Relaxed structures: amorphous SiO2/HfO2 with an oxide layer of 50% Po and 50% Y

Each slab has the added oxide between SiO2 below and HfO2 above. Learned potentials melted, quenched and relaxed it. DFT then relaxed only its middle, for up to 12 steps.

A slab (Hf24O110Po4Si24Y4), relaxed in r2SCAN:
166
Lattice="10.5 0 0 0 10.5 0 0 0 30" pbc="T T F"
O 2.17 0.05 5.537
O 9.89 1.242 5.497
O 4.675 0.869 5.563
O 7.197 1.579 5.74
O 4.207 8.718 5.899
O 5.341 3.475 6.018
Si 0.76 0.581 6.19
Si 3.661 10.243 6.167
Si 5.706 1.906 6.282
O 4.379 6.017 6.277
O 2.787 3.875 6.379
Si 8.631 1.666 6.49
Si 4.265 4.461 6.732
Si 4.683 7.5 6.889
O 0.191 9.733 6.897
O 0.354 4.46 7.048
O 1.183 1.843 7.115
O 8.65 3.185 7.079
O 6.298 7.531 7.151
Si 1.56 3.396 7.327
O 8.454 5.859 7.454
O 8.646 0.603 7.732
Si 9.352 4.511 7.683
O 3.704 10.429 7.792
O 5.608 1.663 7.899
Si 7.62 7.162 8.038
O 8.622 8.437 8.035
Si 9.533 9.768 8.039
O 3.813 7.754 8.245
O 4.452 4.374 8.356
Si 4.726 0.668 8.823
O 2.054 3.38 8.872
O 9.582 4.357 9.279
Si 3.194 4.414 9.477
O 2.602 5.967 9.54
O 5.605 9.96 9.498
O 7.506 6.813 9.62
O 10.031 9.924 9.585
Si 3.738 7.105 9.691
O 5.13 6.334 10.043
O 3.962 1.356 10.087
O 9.276 1.839 10.07
Si 9.474 3.359 10.536
O 3.696 8.429 10.63
Si 9.438 0.386 10.748
Si 6.465 6.744 10.843
Si 5.089 9.219 10.849
O 3.569 4.232 11.039
O 8.137 3.717 11.384
O 6.252 8.258 11.44
O 8.051 10.276 11.396
O 0.236 3.537 11.538
Si 3.686 0.946 11.659
O 2.366 0.005 11.794
O 10.378 0.565 12.018
O 4.93 10.357 12.005
O 7.067 5.938 12.108
Si 3.267 5.259 12.339
O 1.646 5.61 12.286
O 4.26 6.511 12.503
Si 8.029 4.733 12.617
O 3.674 2.066 12.733
Si 0.495 4.583 12.771
Si 1.166 0.156 12.872
O 9.508 5.268 13.051
Po 7.257 10.027 13.241
O 7.088 1.494 13.415
O 0.82 9.222 13.631
O 3.517 4.484 13.716
O 7.331 4.019 13.893
O 1.498 1.175 14.041
O 0.913 3.885 14.17
O 8.972 10.2 14.383
Si 6.672 2.64 14.519
Hf 2.818 2.729 14.473
Po 5.285 6.051 14.602
O 5.116 2.782 14.778
Si 10.216 9.134 14.822
O 6.684 7.537 15.082
O 9.612 7.7 15.097
O 3.653 6.897 15.413
Po 3.247 9.824 15.499
O 3.268 1.282 16.016
O 7.26 2.285 15.985
O 5.188 9.797 15.953
Y 10.263 4.576 16.129
O 3.091 3.78 16.228
O 0.154 9.823 16.226
Y 9.006 0.98 16.472
O 8.4 5.533 16.499
Hf 8.153 7.401 16.491
O 10.456 2.526 16.645
O 5.411 5.263 16.625
Hf 3.118 5.609 16.949
Y 4.979 2.598 16.985
O 1.159 6.097 16.981
O 7.613 9.736 16.983
O 2.545 9.072 17.169
Po 5.887 9.483 18.025
Hf 0.79 9.399 18.244
O 6.974 7.433 18.273
O 9.66 7.719 18.314
O 4.076 6.86 18.368
O 9.825 0.51 18.485
O 4.946 0.861 18.461
O 9.985 4.327 18.646
O 2.122 4.43 18.585
Y 0.806 2.365 18.725
O 4.76 4.015 18.662
Hf 5.814 5.748 18.687
O 1.924 0.306 19.052
Hf 0.763 5.968 19.101
O 1.6 7.911 19.33
O 7.715 2.332 19.472
O 7.352 9.58 19.794
O 7.435 5.537 19.865
Hf 8.543 7.742 19.992
Hf 8.65 0.644 20.136
Hf 3.635 0.816 20.116
Hf 8.657 3.974 20.105
Hf 3.415 4.082 20.197
Hf 3.362 7.492 20.198
O 2.333 2.432 20.26
O 4.305 9.34 20.483
O 9.989 2.333 20.626
O 2.195 5.828 20.576
O 4.809 5.939 20.58
O 9.865 6.07 20.595
O 9.82 9.312 20.561
O 4.754 2.403 20.717
O 3.505 0.639 22.261
O 8.755 0.636 22.255
O 3.514 4.132 22.26
O 8.765 4.126 22.256
O 3.507 7.641 22.264
O 8.759 7.636 22.257
O 0.792 4.133 22.448
O 6.042 4.134 22.448
O 0.783 0.637 22.455
O 6.033 0.635 22.457
O 0.785 7.635 22.455
O 6.034 7.636 22.458
Hf 4.921 2.386 22.744
Hf 10.171 2.385 22.741
Hf 4.925 5.883 22.745
Hf 10.176 5.881 22.739
Hf 4.918 9.387 22.749
Hf 10.17 9.386 22.741
Hf 2.254 0.637 23.845
Hf 7.506 0.634 23.841
Hf 2.258 4.133 23.843
Hf 7.509 4.131 23.839
Hf 2.256 7.636 23.846
Hf 7.509 7.633 23.842
O 3.549 2.386 24.218
O 8.799 2.38 24.214
O 3.553 5.884 24.214
O 8.804 5.88 24.207
O 3.547 9.391 24.221
O 8.8 9.386 24.212
O 1.107 2.389 24.27
O 6.359 2.387 24.269
O 1.112 5.883 24.269
O 6.364 5.882 24.269
O 1.107 9.386 24.268
O 6.359 9.385 24.272

A slab (Hf24O110Po4Si24Y4), relaxed in r2SCAN:
166
Lattice="10.5 0 0 0 10.5 0 0 0 29" pbc="T T F"
O 2.688 8.373 5.101
O 5.634 8.903 5.141
O 8.114 7.74 5.199
O 8.917 5.226 5.434
O 0.233 7.231 5.423
O 9.83 2.774 5.646
O 7.098 3.295 5.85
O 2.514 5.866 5.771
Si 4.132 8.754 5.803
O 1.936 1.716 5.922
Si 9.237 6.753 5.861
Si 1.753 7.309 5.949
Si 7.04 8.724 5.945
O 4.581 2.198 6.111
Si 8.638 3.799 6.147
O 4.945 4.82 6.092
O 7.721 10.191 6.164
O 3.812 10.216 6.411
O 10.269 0.332 6.518
Si 0.407 1.832 6.473
Si 5.612 3.394 6.515
Si 3.354 1.25 6.622
Si 3.883 5.871 6.666
O 4.424 7.41 6.691
Si 8.854 0.055 7.277
O 9.16 6.843 7.484
O 6.888 8.104 7.467
O 1.863 7.658 7.568
O 8.757 3.938 7.774
O 0.353 2.418 8.011
O 8.46 1.379 8.127
O 5.71 3.415 8.119
O 3.043 1.366 8.191
O 3.432 5.638 8.221
Si 8.254 7.881 8.339
O 9.001 9.326 8.321
Si 9.342 2.672 8.605
Si 2.546 6.866 8.846
O 3.578 8.05 9.441
O 6.149 1.264 9.591
Si 5.61 2.783 9.58
Si 2.993 1.465 9.776
O 7.974 7.345 9.853
O 9.283 2.878 10.144
O 4.085 2.615 10.243
O 1.704 6.392 10.152
O 3.341 0.037 10.399
O 1.613 1.938 10.461
O 6.398 3.885 10.468
Si 4.008 9.061 10.609
O 5.634 9.379 10.681
O 4.389 5.636 10.829
Si 6.388 0.324 10.918
O 8.924 5.281 11.148
O 7.989 0.384 11.187
Si 8.157 6.693 11.344
Si 9.23 3.772 11.476
Si 5.636 4.884 11.5
Si 0.992 2.26 11.912
O 0.286 3.738 11.985
Po 2.607 5.579 11.959
O 6.7 6.083 12.003
O 3.384 8.532 12.03
O 5.663 1.069 12.148
O 10.341 1.19 12.303
O 8.886 7.595 12.426
Si 8.677 1.193 12.456
O 8.338 2.838 12.455
O 5.164 3.919 12.723
Hf 4.271 2.067 13.022
O 2.213 2.555 12.968
O 1.071 9.1 13.289
Si 2.672 9.262 13.353
O 3.333 0.259 13.49
O 3.938 6.078 13.509
O 1.317 6.354 13.515
O 8.081 0.481 13.727
Hf 10.137 7.868 14.082
Y 6.173 6.043 14.391
O 8.483 6.195 14.841
O 3.233 8.637 14.761
O 4.605 2.215 14.955
O 9.775 1.983 15.242
Y 1.214 2.656 15.179
O 9.197 9.094 15.201
Po 2.536 6.442 15.316
O 6.427 4.167 15.503
Hf 8.673 0.47 15.631
O 0.868 7.535 15.769
O 6.836 1.429 15.947
Si 5.836 2.728 15.947
O 1.577 4.645 15.902
O 5.635 7.372 15.925
Y 3.858 10.462 15.911
O 2.068 1.067 16.146
Po 8.695 4.893 16.433
O 5.27 2.619 17.457
O 10.192 5.838 17.55
Po 6.651 8.161 17.568
O 5.444 10.07 17.588
O 8.107 10.273 17.628
O 0.245 2.86 17.71
O 7.68 6.127 17.7
O 2.617 6.277 17.814
O 2.85 9.846 17.793
O 0.182 10.055 17.757
O 8.027 2.828 17.894
O 2.704 2.917 18.029
Y 1.31 8.18 17.959
Hf 1.429 1.134 18.195
Hf 6.74 1.243 18.221
Hf 1.398 4.53 18.162
O 5.124 7.884 18.898
O 5.108 4.747 19.207
Hf 9.332 9.892 19.333
Hf 9.325 2.927 19.421
Hf 4.175 3.015 19.359
Hf 3.92 6.29 19.429
Hf 9.078 6.266 19.408
O 10.3 8.015 19.417
Hf 4.071 9.876 19.382
O 5.205 1.189 19.587
O 10.438 1.156 19.651
O 0.016 4.625 19.651
O 7.837 8.125 19.691
O 2.676 0.946 19.82
O 7.915 1.058 19.873
O 2.645 4.638 19.874
O 8.017 4.603 19.936
O 2.774 8.162 19.855
O 3.833 2.861 21.501
O 9.085 2.853 21.503
O 3.84 6.353 21.501
O 9.088 6.356 21.5
O 3.838 9.851 21.504
O 9.088 9.853 21.503
O 1.309 2.854 21.698
O 6.559 2.855 21.697
O 1.315 6.356 21.693
O 6.564 6.356 21.7
O 1.312 9.855 21.698
O 6.562 9.854 21.695
Hf 2.425 1.105 21.987
Hf 7.676 1.105 21.987
Hf 2.427 4.606 21.985
Hf 7.675 4.605 21.986
Hf 2.431 8.106 21.987
Hf 7.68 8.105 21.988
Hf 5.088 2.855 23.084
Hf 10.339 2.853 23.087
Hf 5.093 6.354 23.087
Hf 10.345 6.354 23.082
Hf 5.096 9.853 23.085
Hf 10.343 9.852 23.087
O 0.988 1.103 23.514
O 3.799 1.11 23.456
O 6.239 1.103 23.51
O 9.048 1.105 23.46
O 0.989 4.605 23.508
O 3.796 4.608 23.461
O 6.238 4.603 23.511
O 9.048 4.608 23.457
O 0.995 8.103 23.51
O 3.804 8.104 23.461
O 6.245 8.106 23.512
O 9.054 8.106 23.46

A slab (Hf24O110Po4Si24Y4), relaxed in r2SCAN:
166
Lattice="10.5 0 0 0 10.5 0 0 0 30" pbc="T T F"
O 8.064 9.692 5.499
O 6.904 7.275 5.74
O 8.141 2.042 5.94
O 1.685 6.778 6.01
O 9.667 7.594 6.014
O 1.143 9.414 6.003
O 4.306 6.373 6.136
Si 8.178 8.204 6.204
O 1.596 1.596 6.317
O 2.412 4.269 6.378
Si 8.206 0.493 6.493
Si 0.683 7.931 6.537
O 10.346 3.455 6.692
Si 2.838 5.842 6.663
Si 5.647 7.048 6.792
Si 0.858 0.258 6.885
O 9.749 0.4 7.008
Si 1.409 3.101 6.95
Si 8.802 3.103 7.016
O 8.108 4.556 7.191
O 5.395 8.51 7.521
O 6.993 0.261 7.588
O 7.948 8.412 7.824
O 6.148 6.028 7.94
O 0.767 7.976 8.168
O 2.857 6.079 8.257
Si 6.639 9.309 8.257
O 8.52 2.298 8.413
O 1.36 10.481 8.408
O 1.627 2.932 8.537
Si 7.375 5.182 8.509
Si 0.899 9.18 9.259
O 6.852 3.969 9.443
O 8.332 5.854 9.687
Si 7.805 2.72 9.783
Si 3.157 5.702 9.821
O 6.559 9.304 9.861
Si 2.204 3.021 10.001
O 3.42 4.095 9.959
O 10.09 9.569 10.136
O 2.149 8.892 10.255
O 2.642 1.576 10.517
O 6.932 1.575 10.457
O 1.788 6.03 10.646
O 4.351 6.411 10.636
O 8.884 3.409 10.774
O 1.042 3.562 10.985
Si 8.629 5.007 11.083
Si 6.915 8.944 11.416
Si 0.984 5.045 11.639
O 8.401 8.291 11.648
Si 9.797 9.16 11.686
O 4.718 0.905 11.823
O 9.975 5.581 11.756
Si 6.278 1.224 11.895
Si 2.087 8.835 11.88
Si 3.154 1.176 11.989
O 5.837 7.959 12.004
Si 4.541 7.006 12.171
O 0.583 8.265 12.161
O 7.495 4.963 12.262
O 6.934 10.313 12.298
O 3.23 7.923 12.481
O 2.325 10.364 12.473
O 6.531 2.467 12.913
O 9.638 10.214 12.868
O 3.011 2.454 12.989
O 1.676 4.856 13.09
Si 7.377 3.8 13.406
O 4.754 6.088 13.443
O 8.814 3.277 13.904
Si 2.113 3.5 13.868
O 0.924 2.659 14.525
Po 9.533 1.456 14.607
O 6.621 4.385 14.712
Y 9.11 8.685 14.673
O 0.939 8.398 14.892
O 4.35 10.216 14.989
O 7.191 8.016 15.104
O 8.088 0.106 15.218
O 2.912 3.95 15.21
Y 5.716 6.532 15.366
Po 4.983 3.167 15.491
Po 2.484 10.177 15.633
Y 6.195 9.897 16.24
O 9.955 1.722 16.589
Po 1.059 7.101 16.561
O 5.539 1.672 16.748
Y 1.303 3.128 16.749
O 4.942 4.741 16.716
O 4.981 8.096 16.655
O 9.734 8.072 16.734
O 0.08 5.01 16.927
O 2.773 1.21 16.985
O 2.478 8.849 17.203
O 7.982 10.099 18.279
O 2.951 3.345 18.367
O 3.011 6.48 18.422
O 5.15 10.135 18.427
O 8.311 3.197 18.485
Hf 4.263 8.161 18.531
Hf 4.284 1.554 18.572
O 5.575 6.543 18.627
O 8.377 6.59 18.584
O 0.437 6.976 18.613
O 0.119 10.168 18.58
Hf 9.373 1.369 18.73
O 0.305 3.006 18.689
O 5.466 3.18 18.778
Hf 9.5 4.871 18.754
Hf 9.349 8.452 18.807
Hf 4.307 4.897 18.884
O 2.681 1.254 19.881
O 2.689 8.549 19.947
Hf 6.666 10.121 20.001
Hf 1.689 3.134 20.109
Hf 6.946 3.147 20.107
Hf 6.934 6.61 20.106
Hf 1.727 6.673 20.108
Hf 1.416 10.135 20.11
O 7.942 1.317 20.192
O 7.92 8.457 20.272
O 2.803 4.881 20.379
O 8.031 4.861 20.357
O 0.262 4.957 20.402
O 5.397 8.398 20.425
O 5.39 1.31 20.462
O 0.151 1.374 20.539
O 5.498 4.924 20.578
O 0.14 8.434 20.558
O 1.321 3.149 22.177
O 6.577 3.146 22.185
O 1.326 6.645 22.176
O 6.576 6.639 22.181
O 1.321 10.142 22.176
O 6.571 10.148 22.183
O 4.047 3.145 22.37
O 9.297 3.149 22.381
O 4.049 6.645 22.378
O 9.298 6.649 22.373
O 4.045 10.148 22.378
O 9.291 10.145 22.368
Hf 5.162 1.397 22.668
Hf 10.407 1.395 22.657
Hf 5.163 4.894 22.664
Hf 10.412 4.899 22.662
Hf 5.159 8.396 22.665
Hf 10.411 8.399 22.658
Hf 2.574 3.145 23.761
Hf 7.825 3.146 23.771
Hf 2.573 6.644 23.764
Hf 7.827 6.645 23.766
Hf 2.571 10.145 23.763
Hf 7.825 10.145 23.765
O 1.274 1.395 24.129
O 6.527 1.399 24.144
O 1.276 4.9 24.139
O 6.528 4.895 24.143
O 1.278 8.397 24.133
O 6.53 8.395 24.135
O 3.716 1.4 24.189
O 8.969 1.391 24.185
O 3.718 4.891 24.184
O 8.971 4.9 24.189
O 3.719 8.394 24.189
O 8.972 8.398 24.186

A slab (Hf24O110Po4Si24Y4), relaxed in r2SCAN:
166
Lattice="10.5 0 0 0 10.5 0 0 0 30" pbc="T T F"
O 3.106 8.949 5.489
O 0.48 10.253 5.518
O 5.95 8.423 5.641
O 4.925 0.256 5.97
O 8.492 9.428 6.077
O 8.967 1.576 6.219
Si 4.584 9.181 6.167
Si 1.683 9.349 6.212
O 7.892 6.78 6.315
Si 9.61 0.079 6.397
Si 7.364 8.308 6.485
O 0.907 7.991 6.606
O 6.48 2.259 6.733
O 8.209 4.13 6.909
O 10.202 5.732 7.028
Si 8.014 2.541 7.141
Si 5.309 1.259 7.174
Si 8.597 5.654 7.259
O 3.987 2.076 7.542
O 2.145 10.183 7.524
Si 0.682 6.831 7.684
O 4.511 8.769 7.761
O 10.131 0.107 7.954
O 2.105 6.207 8.056
O 7.072 8.589 8.068
O 5.833 0.377 8.437
Si 1.116 0.447 8.517
O 1.533 2.036 8.502
O 8.243 2.182 8.713
Si 3.064 2.583 8.741
Si 5.747 9.278 8.707
O 3.358 4.165 8.808
O 8.265 6.064 8.809
O 0.012 7.313 9.089
Si 2.675 5.5 9.375
O 3.987 6.394 9.847
Si 9.119 6.88 9.904
O 3.722 1.923 10.065
O 5.342 8.768 10.141
O 1.301 10.489 10.063
Si 7.707 2.303 10.196
O 6.209 2.904 10.18
O 8.306 8.109 10.622
O 1.784 5.217 10.718
O 7.61 0.788 10.79
Si 4.725 7.419 10.829
Si 4.894 2.486 11.034
O 8.687 3.246 11.059
O 9.17 5.845 11.147
O 6.081 6.868 11.592
Si 1.274 0.261 11.679
O 3.631 7.977 11.842
Si 7.303 7.917 11.908
O 4.407 3.616 12.008
Si 9.044 4.486 12.018
Si 6.763 0.419 12.106
O 10.246 0.743 12.055
O 5.342 1.199 12.053
Si 1.497 5.207 12.348
O 6.558 9.325 12.324
O 2.325 1.231 12.367
O 1.4 9.288 12.426
O 0.065 4.422 12.567
O 1.494 6.763 12.851
Si 2.412 8.114 12.876
O 8.2 7.575 13.212
O 8.044 4.395 13.309
O 7.619 0.825 13.42
O 2.307 4.42 13.494
Y 3.464 2.543 13.621
Po 9.458 0.011 13.797
O 3.159 8.387 14.294
O 9.659 1.658 14.845
Si 7.821 7.648 14.841
O 5.386 3.031 14.929
O 6.195 7.446 14.914
Po 6.911 4.815 14.988
Y 5.169 9.365 15.133
Po 0.512 3.914 15.256
O 4.031 0.858 15.406
O 2.016 2.574 15.443
O 8.236 9.095 15.414
O 8.392 6.238 15.475
Si 5.259 1.85 16.051
O 6.543 0.908 16.243
Po 2.577 7.165 16.209
O 0.984 8.267 16.211
O 1.35 5.376 16.29
O 7.571 3.731 16.603
O 4.05 8.795 16.792
O 0.502 0.412 16.918
Hf 2.297 1.12 16.869
Y 8.819 1.396 16.866
O 10.358 3.164 17.045
O 4.435 2.408 17.346
Y 0.363 8.941 18.224
O 2.473 7.462 18.35
O 2.11 2.319 18.468
O 5.605 5.004 18.543
O 2.518 10.265 18.525
O 8.944 10.333 18.548
O 8.972 7.747 18.556
Hf 7.472 4.024 18.703
O 9.298 5.03 18.733
O 5.842 7.687 18.651
O 5.712 10.195 18.747
O 2.283 4.759 18.838
Hf 0.458 3.731 18.946
Hf 4.083 8.847 18.865
O 8.779 2.445 18.973
Hf 4.058 3.622 18.99
Hf 7.426 8.894 19.116
O 6.162 2.655 19.443
O 0.553 7.478 20.106
Hf 9.343 0.946 20.22
Hf 2.171 0.994 20.162
Hf 2.214 6.323 20.157
Hf 5.706 6.323 20.195
Hf 9.29 6.465 20.161
Hf 5.567 0.977 20.252
O 0.468 2.248 20.338
O 3.844 2.176 20.368
O 3.956 7.465 20.395
O 0.464 10.227 20.533
O 7.43 5.003 20.558
O 7.473 7.589 20.623
O 4.081 4.931 20.67
O 0.467 4.999 20.673
O 3.911 10.166 20.656
O 7.47 10.446 20.669
O 2.214 0.888 22.312
O 5.715 0.888 22.316
O 9.215 0.889 22.315
O 2.216 6.14 22.321
O 5.715 6.136 22.318
O 9.219 6.14 22.318
O 2.219 3.612 22.51
O 5.717 3.609 22.512
O 9.218 3.612 22.515
O 2.218 8.861 22.513
O 5.718 8.859 22.51
O 9.217 8.861 22.512
Hf 0.468 4.727 22.803
Hf 3.968 4.726 22.801
Hf 7.468 4.724 22.8
Hf 0.467 9.975 22.796
Hf 3.969 9.973 22.795
Hf 7.469 9.975 22.799
Hf 2.218 2.137 23.898
Hf 5.717 2.137 23.901
Hf 9.218 2.137 23.901
Hf 2.217 7.39 23.906
Hf 5.717 7.388 23.902
Hf 9.217 7.389 23.903
O 0.467 0.842 24.268
O 3.967 0.842 24.266
O 7.468 0.841 24.273
O 0.47 3.283 24.325
O 3.967 3.283 24.326
O 7.466 3.283 24.327
O 0.466 6.094 24.277
O 3.969 6.092 24.274
O 7.468 6.092 24.271
O 0.467 8.536 24.325
O 3.969 8.534 24.326
O 7.466 8.534 24.326

A slab (Hf24O110Po4Si24Y4), relaxed in r2SCAN:
166
Lattice="10.5 0 0 0 10.5 0 0 0 30" pbc="T T F"
O 5.563 3.87 5.496
O 8.309 4.967 5.51
O 2.836 3.386 5.73
O 0.028 6.51 5.769
O 0.514 9.245 5.885
O 0.252 3.848 5.993
O 1.137 1.319 6.188
Si 7.028 4.199 6.197
Si 9.777 5.136 6.232
O 6.629 0.207 6.39
O 9.182 0.542 6.409
O 7.637 2.713 6.406
Si 4.324 3.213 6.372
O 4.456 1.588 6.5
Si 1.472 2.885 6.466
O 4.326 9.26 6.549
Si 0.607 7.782 6.599
Si 0.201 0.11 6.72
Si 5.103 0.162 6.942
Si 7.81 1.194 6.905
O 2.194 7.564 6.918
O 6.644 5.121 7.493
Si 3.623 8.075 7.488
O 4.559 6.758 7.702
O 4.365 4.037 7.794
O 9.522 5.233 7.819
O 10.154 7.907 7.923
O 1.792 2.909 8.058
Si 5.218 5.362 8.261
O 0.399 10.289 8.342
O 5.194 0.178 8.55
O 7.838 1.337 8.507
O 3.38 8.829 8.914
Si 10.381 8.952 9.155
Si 9.274 4.66 9.278
O 8.126 3.569 9.475
Si 1.333 2.931 9.644
Si 4.147 10.042 9.624
O 5.759 5.485 9.805
Si 7.772 2.067 9.938
O 0.172 4.085 9.851
O 8.952 9.146 9.897
O 8.62 5.898 10.099
O 0.771 1.516 10.18
O 0.981 9.102 10.342
O 3.003 0.408 10.352
O 6.263 2.015 10.524
O 2.545 3.361 10.61
O 6.953 7.678 10.645
Si 7.031 6.073 10.654
O 5.103 9.473 10.734
Si 1.451 0.162 10.847
O 8.733 1.689 11.222
Si 8.128 8.651 11.198
O 3.246 5.669 11.694
Si 3.253 4.088 11.86
O 7.328 9.837 11.989
Si 5.778 2.256 12.064
O 4.686 3.4 12.087
Si 5.706 9.87 12.135
O 7.228 5.569 12.18
O 9.076 7.955 12.321
O 1.125 0.081 12.395
O 5.231 0.831 12.642
Po 9.37 5.697 12.715
Si 8.631 2.192 12.792
O 7.055 2.687 12.951
O 9.479 3.559 13.123
O 5.185 8.686 13.082
O 2.52 3.927 13.363
Y 2.594 6.352 13.593
O 0.494 6.778 13.793
Y 0.411 9.127 13.784
O 8.843 1.216 14.07
O 2.701 8.623 14.098
Si 4.274 8.501 14.431
O 8.513 5.877 14.572
Po 7.222 7.514 14.725
O 4.46 6.9 14.766
Si 2.808 3.672 14.997
O 8.761 8.786 15.074
O 4.356 3.725 15.405
O 1.835 2.541 15.521
O 5.229 9.253 15.473
Po 8.203 3.025 15.642
O 2.34 5.2 15.593
O 0.382 10.244 15.633
O 7.086 1.412 16.237
Hf 8.895 0.031 16.266
O 3.559 0.589 16.489
O 6.688 6.748 16.511
O 9.7 2.052 16.555
Y 4.535 5.54 16.627
Po 0.385 5.984 16.578
Hf 1.665 0.947 16.71
Hf 5.42 0.17 16.927
O 1.421 7.604 17.09
O 7.27 9.522 17.218
O 8.058 3.908 17.506
O 9.365 7.071 17.668
O 9.724 10.299 18.044
O 0.891 4.867 18.167
O 5.327 4.382 18.251
Hf 7.438 7.783 18.256
O 1.422 1.896 18.419
O 4.78 9.358 18.365
O 1.79 9.784 18.425
O 5.553 1.376 18.609
O 3.691 6.369 18.604
Hf 0.048 8.5 18.744
Hf 6.7 3.009 18.786
Hf 3.115 8.267 18.835
Y 10.072 2.979 18.883
O 8.184 1.788 19.24
O 6.208 6.964 19.505
O 8.684 8.542 19.559
O 1.415 7.323 19.748
Hf 5.149 5.391 20.037
Hf 4.949 0.118 20.144
Hf 1.607 0.642 20.136
Hf 1.64 5.374 20.113
Hf 8.785 0.113 20.156
O 3.435 1.339 20.374
O 10.366 1.532 20.47
O 6.628 4.024 20.478
O 0.142 9.55 20.547
O 0.091 4.296 20.573
O 3.373 4.506 20.576
O 3.47 9.164 20.57
O 6.856 10.007 20.566
O 1.664 0.215 22.244
O 5.169 0.213 22.243
O 8.667 0.217 22.244
O 1.673 5.466 22.257
O 5.172 5.465 22.257
O 8.674 5.47 22.263
O 1.668 2.939 22.448
O 5.171 2.938 22.446
O 1.672 8.186 22.441
O 5.17 8.184 22.442
O 8.671 8.188 22.449
O 8.67 2.942 22.452
Hf 3.42 4.054 22.737
Hf 6.92 4.056 22.742
Hf 10.421 4.057 22.745
Hf 3.421 9.302 22.723
Hf 6.92 9.302 22.727
Hf 10.422 9.304 22.725
Hf 1.667 1.464 23.832
Hf 5.168 1.464 23.83
Hf 8.667 1.464 23.833
Hf 1.674 6.719 23.839
Hf 5.171 6.718 23.84
Hf 8.673 6.721 23.846
O 3.419 0.171 24.195
O 6.917 0.169 24.2
O 10.416 0.169 24.201
O 3.424 5.422 24.212
O 6.921 5.423 24.217
O 10.428 5.423 24.22
O 3.418 2.612 24.261
O 6.917 2.611 24.265
O 10.418 2.61 24.266
O 3.422 7.867 24.26
O 6.92 7.866 24.261
O 10.425 7.867 24.259
